Relaxed point defects in Ba2CuScO4 (P4/mmm)

Each is one defect in a periodic cell, named by the atoms that it adds and removes. Nearby atoms may have rearranged, and its site needn't be the most stable one. Unless it was free, the lattice is the bulk crystal's, which may come from another functional.

One O vacancy (Ba16Cu8O31Sc8), relaxed in r2SCAN:
63
Lattice="0 8.2639 -7.9573 8.2639 0 -7.9573 0 -8.2639 -7.9573" pbc="T T T"
Ba 8.237 -0.027 -21.76
O 6.202 0 -19.887
Ba 4.106 0.026 -18.035
Ba 8.227 -0.036 -18.042
Ba 8.227 4.168 -18.042
O 6.198 -2.066 -17.696
O 6.24 2.066 -17.715
Cu 6.198 -2.066 -15.912
Cu 2.066 2.066 -15.866
Cu 6.225 2.066 -15.925
Cu 6.198 6.198 -15.912
O 6.17 -6.198 -14.138
O 2.066 -2.094 -14.138
O 6.198 -2.066 -14.126
O 6.226 2.066 -14.138
O 6.198 6.198 -14.126
Ba 4.122 -4.142 -13.783
Ba 8.237 -4.105 -13.803
Ba 4.159 -0.027 -13.803
Ba 4.159 4.159 -13.803
Sc 6.206 -6.198 -11.952
Sc 2.066 -2.057 -11.952
O 2.066 0.028 -12.015
O 0.028 2.066 -12.015
O 4.104 2.066 -12.015
Sc 6.189 2.066 -11.952
O 2.066 4.104 -12.015
Sc 2.066 -6.198 -11.913
O 4.143 -6.198 -11.946
O 2.066 -4.12 -11.946
O 6.202 -4.132 -11.929
O 0 -2.062 -11.929
O 4.132 -2.062 -11.929
Sc 6.198 -2.066 -11.936
O 6.194 0 -11.929
O 8.252 2.066 -11.946
O 6.194 4.132 -11.929
O 4.132 6.194 -11.929
Sc 6.198 6.198 -11.936
Sc 2.066 2.066 -11.756
Ba 0.026 -4.158 -10.078
Ba 4.106 -4.158 -10.078
Ba 4.168 -0.036 -10.085
Ba 4.168 4.168 -10.085
O 2.066 -6.198 -9.826
O 2.066 -2.024 -9.757
O 6.155 2.066 -9.757
O 2.066 6.155 -9.757
O 6.198 -2.066 -9.739
O 2.066 2.066 -9.733
Cu 2.066 -2.039 -7.968
Cu 6.171 2.066 -7.968
Cu 2.066 6.171 -7.968
Cu 2.066 2.066 -7.949
O 2.066 -2.038 -6.18
O 2.066 2.066 -6.178
Ba 0.01 0.01 -5.826
Ba 4.122 0.01 -5.826
Ba 0.01 4.122 -5.826
O 0 -2.07 -3.972
Sc 2.066 -2.074 -3.994
O 2.066 -0.012 -3.988
Ba 0.026 0.026 -2.12
